Relaxed structures: Fm-3m Al(111) on Pnma CaMnO3(100)

11 cells of Al(111) on 2 of CaMnO3(100), with [2-31] along [010]; the film is strained by +4.9% and −1.7% in the plane and −0.9% along its normal. The learned potential PET-MAD placed the film on the substrate, for up to three pairs of terminations. DFT then relaxed up to 6 Å on each side of the interface, with the rest of the substrate held and the rest of the film rigid, and the same atoms of each slab alone.

The strained slab of Fm-3m Al(111) alone (Al66), relaxed in r2SCAN+rVV10:
66
Lattice="0 7.4096 0 -10.4866 0 0 0 0 25.6" pbc="T T F"
Al -2.69 0.244 7.096
Al -10.317 0.918 7.096
Al -7.457 1.591 7.096
Al -4.597 2.265 7.096
Al -1.737 2.939 7.096
Al -9.364 3.612 7.096
Al -6.503 4.286 7.096
Al -3.643 4.959 7.096
Al -0.783 5.633 7.096
Al -8.41 6.307 7.096
Al -5.55 6.98 7.096
Al -8.715 0.486 9.395
Al -5.855 1.16 9.395
Al -2.995 1.833 9.395
Al -0.135 2.507 9.395
Al -7.762 3.18 9.395
Al -4.902 3.854 9.395
Al -2.042 4.528 9.395
Al -9.669 5.201 9.395
Al -6.809 5.875 9.395
Al -3.949 6.548 9.395
Al -1.089 7.222 9.395
Al -7.114 0.079 11.663
Al -4.254 0.752 11.663
Al -1.394 1.426 11.663
Al -9.021 2.099 11.663
Al -6.16 2.773 11.663
Al -3.3 3.447 11.663
Al -0.44 4.12 11.663
Al -8.067 4.794 11.663
Al -5.207 5.467 11.663
Al -2.347 6.141 11.663
Al -9.974 6.815 11.663
Al -2.665 0.303 13.938
Al -10.292 0.977 13.938
Al -7.432 1.651 13.938
Al -4.572 2.324 13.938
Al -1.712 2.998 13.938
Al -9.338 3.671 13.938
Al -6.478 4.345 13.938
Al -3.618 5.019 13.938
Al -0.758 5.692 13.938
Al -8.385 6.366 13.938
Al -5.525 7.039 13.938
Al -8.686 0.562 16.206
Al -5.826 1.236 16.206
Al -2.966 1.909 16.206
Al -0.106 2.583 16.206
Al -7.733 3.257 16.206
Al -4.873 3.93 16.206
Al -2.013 4.604 16.206
Al -9.64 5.277 16.206
Al -6.78 5.951 16.206
Al -3.92 6.624 16.206
Al -1.06 7.298 16.206
Al -7.088 0.127 18.504
Al -4.228 0.8 18.504
Al -1.368 1.474 18.504
Al -8.994 2.147 18.504
Al -6.134 2.821 18.504
Al -3.274 3.495 18.504
Al -0.414 4.168 18.504
Al -8.041 4.842 18.504
Al -5.181 5.515 18.504
Al -2.321 6.189 18.504
Al -9.948 6.863 18.504
